Relaxed structures from a DFT study of these cases:
- solid C13H36Si4 (SMILES C[Si](C)(C)C([Si](C)(C)C)([Si](C)(C)C)[Si](C)(C)C); molecular crystal, 4 formula units per primitive cell
- gaseous C13H36Si4 (SMILES C[Si](C)(C)C([Si](C)(C)C)([Si](C)(C)C)[Si](C)(C)C); 4 formula units per primitive cell

They can include metastable forms, forms that only their symmetry keeps from distorting, and reference structures, such as a clean host or a free molecule. Many lattices were held, and may come from another functional.

The crystal (C13H36Si4), relaxed in rev-vdW-DF2 with the lattice free:
{"group": "P2_13", "cell": {"a": 12.44}, "sites": [["C", "4a", 0.0043, 0.4957, 0.5043], ["C", "12b", 0.0411, 0.2436, 0.0441], ["C", "12b", 0.069, 0.426, 0.7425], ["C", "12b", 0.0854, 0.8194, 0.1575], ["C", "12b", 0.1035, 0.6884, 0.6415], ["H", "12b", 0.001, 0.8219, 0.4534], ["H", "12b", 0.0086, 0.7301, 0.9151], ["H", "12b", 0.0097, 0.6106, 0.2466], ["H", "12b", 0.0129, 0.9039, 0.7321], ["H", "12b", 0.0397, 0.6839, 0.7025], ["H", "12b", 0.0601, 0.7507, 0.1078], ["H", "12b", 0.0717, 0.2269, 0.1254], ["H", "12b", 0.0798, 0.7948, 0.2425], ["H", "12b", 0.125, 0.3723, 0.7856], ["H", "12b", 0.126, 0.7738, 0.6326], ["H", "12b", 0.1405, 0.1707, 0.8355], ["H", "12b", 0.1459, 0.8272, 0.8255], ["Si", "4a", 0.0935, 0.4065, 0.5935], ["Si", "12b", 0.0044, 0.4408, 0.3602]]}

A free molecule (13 C, 36 H and 4 Si atoms), relaxed in rev-vdW-DF2:
53
pbc="F F F"
H -2.715 1.028 -2.902
H -3.058 -0.216 -1.686
H -1.785 -0.484 -2.899
H 0.824 2.793 -1.83
H -0.593 2.846 -2.899
H 0.6 1.547 -3.08
H -2.739 2.02 0.493
H -2.596 3.033 -0.959
H -1.404 3.186 0.345
H -0.8 0.625 3.348
H -1.272 2.074 2.431
H 0.136 2.122 3.512
H 2.32 2.538 0.07
H 2.029 3.127 1.719
H 0.8 3.374 0.465
H 1.907 -0.84 2.736
H 2.55 0.769 3.124
H 3.084 -0.062 1.652
H -2.741 0.17 2.071
H -3.401 -1.452 1.782
H -3.456 -0.236 0.493
H -0.753 -3.336 -0.74
H -2.093 -2.355 -1.378
H -2.337 -3.375 0.056
H 0.491 -2.702 2.071
H -1.191 -2.97 2.572
H -0.324 -1.528 3.131
H 3.43 0.514 -0.459
H 2.619 1.154 -1.907
H 3.566 -0.344 -2.004
H 2.512 -2.202 0.815
H 2.903 -2.785 -0.816
H 1.356 -3.225 -0.07
H -0.043 -2.165 -2.671
H 1.648 -1.998 -3.185
H 0.524 -0.644 -3.399
C -2.248 0.271 -2.249
C 0.077 2.169 -2.34
C -2.019 2.463 -0.209
C -0.413 1.491 2.792
C 1.548 2.661 0.842
C 2.213 0.12 2.297
C -2.84 -0.624 1.317
C -1.615 -2.715 -0.456
C -0.465 -2.196 2.269
C 2.875 0.233 -1.366
C 2.086 -2.409 -0.176
C 0.801 -1.464 -2.721
C 0 0 0
Si -1.001 1.171 -1.147
Si 0.8 1.021 1.417
Si -1.175 -1.322 0.748
Si 1.377 -0.87 -1.018
